Relaxed surfaces of La2Ni4AlSi3 (P-4m2)

Miller indices refer to the conventional cell with roughly a = 4.1 Å, c = 9.8 Å. A slab's termination, or an adsorbate's site, needn't be the most stable one. Unless it was free, the lattice is the bulk crystal's, which may come from another functional.

A (112) slab (5 Al, 10 La, 20 Ni and 15 Si atoms), relaxed in r2SCAN:
50
Lattice="5.7836 0 0 0 11.3726 0 0 0 26.8978" pbc="T T F"
Si 4.336 0.293 8.09
La 1.437 1.239 8.273
Ni 4.406 5.904 8.33
La 1.418 7.3 8.399
Al 2.743 4.19 8.476
Si 0.119 4.179 8.573
Ni 3.07 9.896 8.74
Ni 5.596 9.893 8.746
Ni 4.323 2.426 8.935
Si 4.319 8.058 9.171
Si 1.446 10.189 10.307
Ni 1.461 4.656 10.463
Al 0.054 2.712 10.823
Si 2.853 2.708 10.86
La 4.32 5.57 10.984
Ni 0.003 8.411 10.984
Ni 2.873 8.413 11
La 4.347 11.256 11.083
Ni 1.46 0.891 11.492
Si 1.439 6.704 11.607
Ni 4.363 3.039 12.761
Si 4.339 8.696 12.814
Si 0.082 1.274 13.449
Al 2.817 1.274 13.449
La 1.444 4.137 13.443
Ni 2.896 6.961 13.449
Ni 5.776 6.961 13.449
La 1.444 9.784 13.455
Si 4.339 5.226 14.084
Ni 4.363 10.882 14.137
Si 1.439 7.218 15.291
Ni 1.46 1.658 15.406
La 4.347 2.665 15.815
Ni 0.003 5.51 15.914
Ni 2.873 5.509 15.898
La 4.32 8.351 15.914
Si 2.853 11.213 16.038
Al 0.054 11.21 16.075
Ni 1.461 9.266 16.435
Si 1.446 3.733 16.591
Si 4.319 5.864 17.727
Ni 4.323 0.123 17.963
Ni 3.07 4.025 18.158
Ni 5.596 4.029 18.152
Si 0.119 9.742 18.324
Al 2.743 9.732 18.422
La 1.418 6.621 18.499
La 1.437 1.31 18.625
Ni 4.406 8.017 18.568
Si 4.336 2.255 18.808

A (103) slab (5 Al, 10 La, 20 Ni and 15 Si atoms), relaxed in r2SCAN with the first 14 atoms held:
50
Lattice="4.0896 0 0 0 15.6975 0 0 0 27.1201" pbc="T T F"
Ni 0 6.108 11.647
Al 2.045 13.957 11.647
Ni 2.045 4.51 12.922
Si 0 12.359 12.922
Ni 0 9.953 13.186
Si 2.045 2.181 13.282
La 2.045 7.617 13.537
La 0 15.503 13.583
Si 0 5.241 13.838
Ni 2.045 13.167 13.934
Ni 0 2.912 14.198
Al 2.045 10.761 14.198
Ni 2.045 1.314 15.473
Si 0 9.163 15.473
Si 0 3.27 8.038
Al 2.045 1.812 8.143
Ni 2.045 10.911 8.227
La 0 6.308 8.479
Si 2.045 8.683 8.495
La 2.045 14.238 8.476
Ni 0 0.967 8.661
Ni 2.045 4.113 8.706
Si 0 11.778 8.755
Ni 0 9.473 9.025
Ni 2.045 7.601 10.524
Si 0 15.446 10.519
Ni 0 13.151 10.645
Si 2.045 5.338 10.708
La 2.045 10.842 11.017
La 0 2.952 11.086
Si 0 8.44 11.246
Ni 2.045 0.664 11.271
Ni 0 6.744 15.748
Si 2.045 14.687 15.846
La 2.045 4.425 16.029
La 0 12.288 16.118
Si 0 2.066 16.42
Ni 2.045 9.987 16.512
Ni 0 15.505 16.632
Al 2.045 7.65 16.658
Si 0 5.912 18.111
Ni 2.045 13.751 18.07
Ni 0 3.528 18.262
Si 2.045 11.438 18.381
La 2.045 1.187 18.66
Ni 2.045 6.698 18.744
La 0 9.044 18.713
Si 0 14.519 18.673
Ni 0 12.307 18.929
Al 2.045 4.408 19.226

A (100) slab (3 Al, 6 La, 12 Ni and 9 Si atoms), relaxed in r2SCAN with the first 10 atoms held:
30
Lattice="4.0896 0 0 0 9.7922 0 0 0 25.8641" pbc="T T F"
Ni 2.045 0 11.91
Si 0 1.172 11.91
Ni 0 3.601 11.91
Al 2.045 4.896 11.91
La 0 7.374 11.91
Ni 0 0 13.954
La 2.045 2.418 13.954
Si 0 4.896 13.954
Ni 2.045 6.191 13.954
Si 2.045 8.62 13.954
Si 0 1.079 7.848
Al 2.045 4.858 7.803
La 0 7.516 7.813
Ni 0 3.496 7.924
Ni 2.045 0.1 8.162
La 2.045 2.421 9.833
Si 0 4.934 9.845
Ni 2.045 6.204 9.784
Si 2.045 8.533 9.942
Ni 0 9.746 9.907
Si 0 1.256 15.941
Ni 2.045 0.039 15.974
Ni 0 3.574 16.021
Al 2.045 4.871 16.042
La 0 7.367 16.035
Ni 0 9.673 17.707
Si 0 4.879 17.945
Si 2.045 8.675 18.012
La 2.045 2.357 18.105
Ni 2.045 6.148 18.06

A (001) slab (2 Al, 4 La, 8 Ni and 6 Si atoms), relaxed in r2SCAN with the first 10 atoms held:
20
Lattice="4.0896 0 0 0 4.0896 0 0 0 34.0414" pbc="T T F"
La 0 2.045 12.657
Ni 2.045 0 13.839
Si 0 0 15.134
Al 2.045 2.045 15.134
Ni 0 2.045 16.429
La 2.045 0 17.612
Si 0 2.045 18.859
Ni 0 0 20.03
Ni 2.045 2.045 20.03
Si 2.045 0 21.202
La 2.045 0 8.029
Si 0 2.045 9.134
Ni 0 0 10.223
Ni 2.045 2.045 10.235
Si 2.045 0 11.451
La 0 2.045 22.453
Ni 2.045 0 23.605
Si 0 0 24.943
Al 2.045 2.045 24.936
Ni 0 2.045 26.013

A (104) slab (5 Al, 10 La, 20 Ni and 15 Si atoms), relaxed in r2SCAN with the first 16 atoms held:
50
Lattice="4.0896 0 0 0 19.0654 0 0 0 26.2032" pbc="T T F"
Ni 2.045 18.736 11.092
Si 0 7.386 12.037
Ni 0 12.142 12.021
Ni 0 5.029 12.082
La 2.045 9.78 12.056
Si 0 14.562 12.082
Ni 2.045 3.275 13.132
Al 2.045 12.808 13.132
Si 2.045 0.919 13.177
Ni 2.045 15.227 13.193
La 0 17.589 13.158
Si 0 3.877 14.137
Ni 0 8.633 14.121
Ni 0 1.52 14.182
La 2.045 6.271 14.157
Si 0 11.053 14.182
Ni 0 0.135 8.07
Si 0 2.424 8.15
Al 2.045 0.777 8.939
La 0 5.475 8.913
Ni 2.045 3.185 8.954
Si 2.045 7.886 9.23
Ni 2.045 10.131 9.294
Ni 0 8.567 9.947
La 2.045 13.344 9.932
Si 0 10.9 9.971
Si 0 18.004 9.986
Ni 0 15.667 10.09
Al 2.045 16.385 10.931
Si 2.045 4.373 11.025
Ni 2.045 6.654 11.133
La 0 1.99 11.172
Al 2.045 9.366 15.172
La 0 14.1 15.235
Ni 2.045 18.846 15.231
Ni 2.045 11.715 15.309
Si 2.045 16.484 15.262
Si 0 0.351 16.183
La 2.045 2.765 16.194
Ni 0 5.157 16.175
Ni 0 17.136 16.22
Si 0 7.535 16.377
Ni 2.045 8.208 17.158
Al 2.045 5.873 17.303
Si 2.045 12.966 17.324
La 0 10.545 17.37
Ni 2.045 15.309 17.374
Ni 0 13.729 18.01
Si 0 15.959 18.178
La 2.045 18.201 18.192

A (113) slab (5 Al, 10 La, 20 Ni and 15 Si atoms), relaxed in r2SCAN with the first 18 atoms held:
50
Lattice="5.7836 0 0 2.8918 13.0824 0 0 0 26.1253" pbc="T T F"
Ni 2.892 5.412 11.29
Ni 5.784 5.412 11.29
Si 4.338 3.576 11.596
La 7.23 8.181 11.812
Ni 4.338 12.922 12.149
Al 2.892 10.994 12.373
Si 5.784 10.994 12.373
Ni 4.338 9.066 12.596
La 4.338 0.725 12.933
Si 1.446 5.33 13.15
Ni 2.892 3.494 13.455
Ni 5.784 3.494 13.455
Si 1.446 1.658 13.76
La 4.338 6.263 13.976
Ni 7.23 11.005 14.314
Si 2.892 9.076 14.537
Al 5.784 9.076 14.537
Ni 7.23 7.148 14.761
Al 5.374 2.055 7.711
Ni 1.373 3.451 8.224
Si 3.04 1.966 8.255
La 4.25 4.934 8.52
Ni 1.206 0.75 8.755
Si 7.219 9.172 9.02
Si 1.405 5.403 9.434
Ni 2.693 7.299 9.357
Ni 5.945 7.305 9.354
La 4.333 10.141 9.531
Ni 4.554 1.79 10.014
Al 5.93 12.954 10.045
Si 8.592 12.844 10.331
Ni 7.201 10.983 10.393
La 1.454 2.662 10.841
Si 4.328 7.29 10.967
La 4.334 11.929 14.985
Si 4.324 3.439 15.326
Ni 5.725 1.62 15.549
Ni 2.936 1.617 15.562
Si 7.225 12.793 15.902
La 1.433 4.407 16.187
Ni 4.344 9.121 16.519
Si 5.731 7.243 16.588
Ni 4.411 5.295 16.69
Al 2.961 7.228 16.687
Si 1.434 1.548 17.307
La 7.22 10.011 17.343
Ni 3.036 12.808 17.538
Ni 5.627 12.805 17.535
Si 4.329 10.971 17.839
La 4.321 2.155 18.115
